Relaxed crystal structures

K6Mo2O9 (Fm-3m), relaxed in r2SCANh:
{"group": "Fm-3m", "cell": {"a": 11.161}, "sites": [["K", "24e", 0.2395, 0, 0], ["Mo", "8c", 0.25, 0.25, 0.25], ["O", "4a", 0, 0, 0], ["O", "32f", 0.3412, 0.3412, 0.3412]]}

K24Mo11O45 (P1), relaxed in r2SCAN:
{"group": "P1", "cell": {"a": 12.322, "b": 18.184, "c": 7.525, "alpha": 89.12, "beta": 115.76, "gamma": 90.15}, "sites": [["K", "1a", 0.51, 0, 0.237], ["K", "1a", 0.4887, 1.0009, 0.7754], ["K", "1a", 0.8383, 0.9998, 0.2476], ["K", "1a", 0.1517, 1.0041, 0.8466], ["K", "1a", 0.0192, 0.1536, 0.2341], ["K", "1a", -0.0081, 0.158, 0.7927], ["K", "1a", 0.3114, 0.1527, 0.2367], ["K", "1a", 0.6473, 0.1714, 0.7495], ["K", "1a", 0.5001, 0.3243, 0.2408], ["K", "1a", 0.4846, 0.3314, 0.7761], ["K", "1a", 0.843, 0.3237, 0.2602], ["K", "1a", 0.1506, 0.3257, 0.7557], ["K", "1a", 0.0024, 0.495, 0.2413], ["K", "1a", 0.9836, 0.4971, 0.7702], ["K", "1a", 0.3399, 0.4982, 0.2611], ["K", "1a", 0.6494, 0.4958, 0.7559], ["K", "1a", 0.5042, 0.6621, 0.2368], ["K", "1a", 0.4829, 0.6598, 0.7682], ["K", "1a", 0.8355, 0.6597, 0.2556], ["K", "1a", 0.1487, 0.6636, 0.7488], ["K", "1a", -0.0045, 0.824, 0.244], ["K", "1a", 0.9716, 0.828, 0.7526], ["K", "1a", 0.3483, 0.8253, 0.2763], ["K", "1a", 0.6467, 0.8324, 0.7527], ["Mo", "1a", 0.8153, 0.9916, 0.7736], ["Mo", "1a", 0.6707, 0.1607, 0.2326], ["Mo", "1a", 0.3197, 0.1597, 0.7754], ["Mo", "1a", 0.1726, 0.3385, 0.2357], ["Mo", "1a", 0.8201, 0.3307, 0.7815], ["Mo", "1a", 0.6696, 0.4967, 0.2334], ["Mo", "1a", 0.3167, 0.5004, 0.7812], ["Mo", "1a", 0.1683, 0.6733, 0.2277], ["Mo", "1a", 0.816, 0.6631, 0.7783], ["Mo", "1a", 0.6666, 0.8271, 0.226], ["Mo", "1a", 0.3111, 0.8373, 0.7832], ["O", "1a", 0.1277, 0.0749, 0.0938], ["O", "1a", 0.659, 0.9776, 0.6206], ["O", "1a", 0.8993, 0.9898, 0.6328], ["O", "1a", 0.8293, 0.0748, 0.8967], ["O", "1a", 0.8626, 0.9168, 0.9463], ["O", "1a", 0.8266, 0.1594, 0.3909], ["O", "1a", 0.582, 0.1558, 0.3651], ["O", "1a", 0.6373, 0.2421, 0.0862], ["O", "1a", 0.6388, 0.0826, 0.0794], ["O", "1a", 0.1624, 0.1605, 0.6265], ["O", "1a", 0.4042, 0.1562, 0.6354], ["O", "1a", 0.3556, 0.2401, 0.919], ["O", "1a", 0.3572, 0.0802, 0.9296], ["O", "1a", 0.3295, 0.3414, 0.3932], ["O", "1a", 0.085, 0.3393, 0.3703], ["O", "1a", 0.1373, 0.4181, 0.0821], ["O", "1a", 0.1408, 0.2602, 0.0865], ["O", "1a", 0.6626, 0.3281, 0.626], ["O", "1a", 0.9067, 0.3347, 0.6456], ["O", "1a", 0.8502, 0.4096, 0.9303], ["O", "1a", 0.8566, 0.2511, 0.9334], ["O", "1a", 0.8264, 0.5012, 0.3886], ["O", "1a", 0.5825, 0.498, 0.3686], ["O", "1a", 0.633, 0.5752, 0.0757], ["O", "1a", 0.6391, 0.4164, 0.0906], ["O", "1a", 0.1602, 0.5056, 0.6234], ["O", "1a", 0.405, 0.5062, 0.6481], ["O", "1a", 0.3512, 0.5764, 0.9403], ["O", "1a", 0.3487, 0.4178, 0.9218], ["O", "1a", 0.325, 0.6764, 0.3857], ["O", "1a", 0.08, 0.6742, 0.3607], ["O", "1a", 0.135, 0.7543, 0.0774], ["O", "1a", 0.1372, 0.5942, 0.0818], ["O", "1a", 0.6593, 0.6611, 0.6217], ["O", "1a", 0.9042, 0.6657, 0.6446], ["O", "1a", 0.847, 0.7424, 0.9256], ["O", "1a", 0.8524, 0.5839, 0.9322], ["O", "1a", 0.8238, 0.825, 0.3784], ["O", "1a", 0.5816, 0.8208, 0.3645], ["O", "1a", 0.632, 0.9095, 0.0836], ["O", "1a", 0.6323, 0.751, 0.0683], ["O", "1a", 0.1541, 0.8375, 0.6277], ["O", "1a", 0.3961, 0.856, 0.6475], ["O", "1a", 0.3412, 0.9052, 0.9642], ["O", "1a", 0.3502, 0.7508, 0.9044]]}

K16Mo7O29 (Pm), relaxed in r2SCAN:
{"group": "Pm", "cell": {"a": 12.301, "b": 12.093, "c": 7.502, "beta": 115.21}, "sites": [["K", "1a", 0.52, 0, 0.237], ["K", "1b", 0.5105, 0.5, 0.2473], ["K", "2c", 0.0156, 0.2693, 0.2501], ["K", "1a", 0.4462, 0, 0.7026], ["K", "1b", 0.5032, 0.5, 0.7784], ["K", "2c", 0.9979, 0.2655, 0.7563], ["K", "1a", 0.8496, 0, 0.2697], ["K", "1b", 0.8448, 0.5, 0.2564], ["K", "2c", 0.3568, 0.2176, 0.2864], ["K", "1a", 0.1999, 0, 0.9761], ["K", "1b", 0.1681, 0.5, 0.7465], ["K", "2c", 0.6673, 0.2338, 0.7571], ["Mo", "1b", 0.1835, 0.5, 0.2296], ["Mo", "2c", 0.684, 0.2482, 0.2327], ["Mo", "1a", 0.8682, 0, 0.8051], ["Mo", "1b", 0.8293, 0.5, 0.7779], ["Mo", "2c", 0.3307, 0.2577, 0.7867], ["O", "1a", 0.3434, 0, 0.3295], ["O", "1b", 0.335, 0.5, 0.4027], ["O", "1b", 0.0854, 0.5, 0.3476], ["O", "2c", 0.1544, 0.3784, 0.0831], ["O", "2c", 0.8413, 0.2472, 0.3884], ["O", "2c", 0.5973, 0.2436, 0.3694], ["O", "2c", 0.6511, 0.3691, 0.0874], ["O", "2c", 0.6532, 0.1309, 0.0788], ["O", "1a", 0.7144, 0, 0.6432], ["O", "1a", 0.9587, 0, 0.674], ["O", "2c", 0.903, 0.1196, 0.9574], ["O", "1b", 0.6748, 0.5, 0.6179], ["O", "1b", 0.9211, 0.5, 0.6479], ["O", "2c", 0.861, 0.3802, 0.9267], ["O", "2c", 0.1761, 0.2734, 0.622], ["O", "2c", 0.4258, 0.252, 0.6642], ["O", "2c", 0.37, 0.3737, 0.9431], ["O", "2c", 0.3496, 0.1365, 0.9284]]}

K24Mo11O45 (Pm), relaxed in r2SCAN:
{"group": "Pm", "cell": {"a": 12.332, "b": 18.116, "c": 7.504, "beta": 115.33}, "sites": [["K", "1a", 0.52, 0, 0.237], ["K", "1a", 0.4455, 0, 0.7062], ["K", "1a", 0.8469, 0, 0.2728], ["K", "1a", 0.2012, 0, 0.9795], ["K", "2c", 0.0126, 0.1793, 0.2491], ["K", "2c", 0.9981, 0.1761, 0.7554], ["K", "2c", 0.3579, 0.1448, 0.2876], ["K", "2c", 0.668, 0.1554, 0.7567], ["K", "2c", 0.5155, 0.3328, 0.24], ["K", "2c", 0.5022, 0.3302, 0.7689], ["K", "2c", 0.8495, 0.3383, 0.2496], ["K", "2c", 0.1666, 0.3363, 0.7387], ["K", "1b", 0.0215, 0.5, 0.2315], ["K", "1b", 1.0009, 0.5, 0.7613], ["K", "1b", 0.3495, 0.5, 0.2454], ["K", "1b", 0.6639, 0.5, 0.7409], ["Mo", "1a", 0.8676, 0, 0.8055], ["Mo", "2c", 0.6845, 0.1654, 0.2321], ["Mo", "2c", 0.3295, 0.1731, 0.7861], ["Mo", "2c", 0.1841, 0.33, 0.2225], ["Mo", "2c", 0.8324, 0.334, 0.7725], ["Mo", "1b", 0.6811, 0.5, 0.2196], ["Mo", "1b", 0.336, 0.5, 0.7701], ["O", "1a", 0.3462, 0, 0.333], ["O", "1a", 0.7151, 0, 0.6369], ["O", "1a", 0.9616, 0, 0.6811], ["O", "2c", 0.8995, 0.0798, 0.9573], ["O", "2c", 0.8411, 0.1598, 0.3881], ["O", "2c", 0.5979, 0.1651, 0.3687], ["O", "2c", 0.6563, 0.2468, 0.0895], ["O", "2c", 0.6486, 0.0878, 0.0752], ["O", "2c", 0.1755, 0.1835, 0.62], ["O", "2c", 0.425, 0.1703, 0.6647], ["O", "2c", 0.3684, 0.2508, 0.9418], ["O", "2c", 0.3485, 0.092, 0.9273], ["O", "2c", 0.3372, 0.3358, 0.389], ["O", "2c", 0.0899, 0.335, 0.3463], ["O", "2c", 0.156, 0.2451, 0.0914], ["O", "2c", 0.1515, 0.4063, 0.0601], ["O", "2c", 0.6772, 0.3384, 0.6156], ["O", "2c", 0.9214, 0.3298, 0.6391], ["O", "2c", 0.8605, 0.254, 0.9212], ["O", "2c", 0.8696, 0.4135, 0.9232], ["O", "1b", 0.8374, 0.5, 0.3787], ["O", "1b", 0.5915, 0.5, 0.3512], ["O", "2c", 0.6499, 0.4206, 0.0694], ["O", "1b", 0.1792, 0.5, 0.6141], ["O", "1b", 0.4237, 0.5, 0.6353], ["O", "2c", 0.3688, 0.4207, 0.9211]]}

K6Mo2O9 (P-3m1), relaxed in r2SCAN:
{"group": "P-3m1", "cell": {"a": 8.151, "c": 6.083}, "sites": [["K", "6i", 0.1544, 0.8456, 0.2333], ["Mo", "2d", "1/3", "2/3", 0.7618], ["O", "1a", 0, 0, 0], ["O", "2d", "1/3", "2/3", 0.054], ["O", "6i", 0.2144, 0.7856, 0.6699]]}

K16Mo7O29 (Pm), relaxed in r2SCAN:
{"group": "Pm", "cell": {"a": 12.432, "b": 12.113, "c": 7.503, "beta": 116.44}, "sites": [["K", "1a", 0.525, 0, 0.237], ["K", "1b", 0.4876, 0.5, 0.2096], ["K", "2c", 0.0058, 0.2518, 0.2169], ["K", "1a", 0.491, 0, 0.7866], ["K", "1b", 0.4951, 0.5, 0.7572], ["K", "2c", 0.982, 0.2494, 0.7508], ["K", "1a", 0.8409, 0, 0.2517], ["K", "1b", 0.8312, 0.5, 0.2391], ["K", "2c", 0.2981, 0.217, 0.2241], ["K", "1a", 0.1688, 0, 0.7845], ["K", "1b", 0.1523, 0.5, 0.7307], ["K", "2c", 0.6811, 0.2266, 0.7724], ["Mo", "1b", 0.1715, 0.5, 0.2126], ["Mo", "2c", 0.6704, 0.2451, 0.2295], ["Mo", "1a", 0.9705, 0, 0.9313], ["Mo", "1b", 0.8173, 0.5, 0.7568], ["Mo", "2c", 0.3242, 0.236, 0.7611], ["O", "1a", 0.9339, 0, 0.6706], ["O", "2c", 0.874, 0.1071, 0.9683], ["O", "2c", 0.0961, 0.106, 1.0378], ["O", "1b", 0.326, 0.5, 0.3817], ["O", "1b", 0.08, 0.5, 0.3385], ["O", "2c", 0.1418, 0.3813, 0.0605], ["O", "2c", 0.8275, 0.2545, 0.3727], ["O", "2c", 0.5941, 0.2223, 0.3777], ["O", "2c", 0.6237, 0.3668, 0.0848], ["O", "2c", 0.6402, 0.1284, 0.0718], ["O", "1b", 0.6628, 0.5, 0.5873], ["O", "1b", 0.9104, 0.5, 0.6338], ["O", "2c", 0.8475, 0.3818, 0.9103], ["O", "2c", 0.1688, 0.2214, 0.6046], ["O", "2c", 0.4087, 0.2101, 0.6266], ["O", "2c", 0.3501, 0.3686, 0.8692], ["O", "2c", 0.3639, 0.1322, 0.9472]]}

K16Mo7O29 (Pm), relaxed in r2SCAN:
{"group": "Pm", "cell": {"a": 12.25, "b": 12.126, "c": 7.665, "beta": 118.07}, "sites": [["K", "1a", 0.5128, 0, 0.1783], ["K", "1b", 0.525, 0.5, 0.23], ["K", "2c", 0.0344, 0.2025, 0.2586], ["K", "1a", 0.3466, 0, 0.5783], ["K", "1b", 0.4785, 0.5, 0.7624], ["K", "2c", 0.9599, 0.2652, 0.7454], ["K", "1a", 0.8504, 0, 0.224], ["K", "1b", 0.8569, 0.5, 0.2467], ["K", "2c", 0.3623, 0.2744, 0.2615], ["K", "1a", 0.12, 0, 0.7189], ["K", "1b", 0.1406, 0.5, 0.7399], ["K", "2c", 0.6366, 0.2419, 0.7435], ["Mo", "1b", 0.176, 0.5, 0.2184], ["Mo", "2c", 0.6823, 0.2533, 0.2192], ["Mo", "1a", 0.7977, 0, 0.7343], ["Mo", "1b", 0.8016, 0.5, 0.7639], ["Mo", "2c", 0.3012, 0.2516, 0.7731], ["O", "1a", 0.1112, 0, 0.3904], ["O", "1a", 0.6343, 0, 0.5903], ["O", "1a", 0.8726, 0, 0.5859], ["O", "2c", 0.8456, 0.1188, 0.8872], ["O", "1b", 0.3397, 0.5, 0.3632], ["O", "1b", 0.1044, 0.5, 0.3702], ["O", "2c", 0.1377, 0.3788, 0.0709], ["O", "2c", 0.845, 0.2497, 0.3615], ["O", "2c", 0.6061, 0.2572, 0.3682], ["O", "2c", 0.6424, 0.372, 0.068], ["O", "2c", 0.6362, 0.1359, 0.0654], ["O", "1b", 0.6386, 0.5, 0.6166], ["O", "1b", 0.8807, 0.5, 0.6191], ["O", "2c", 0.8443, 0.3813, 0.9142], ["O", "2c", 0.1405, 0.2715, 0.6353], ["O", "2c", 0.3707, 0.2333, 0.6158], ["O", "2c", 0.36, 0.3703, 0.9222], ["O", "2c", 0.3264, 0.1365, 0.9303]]}
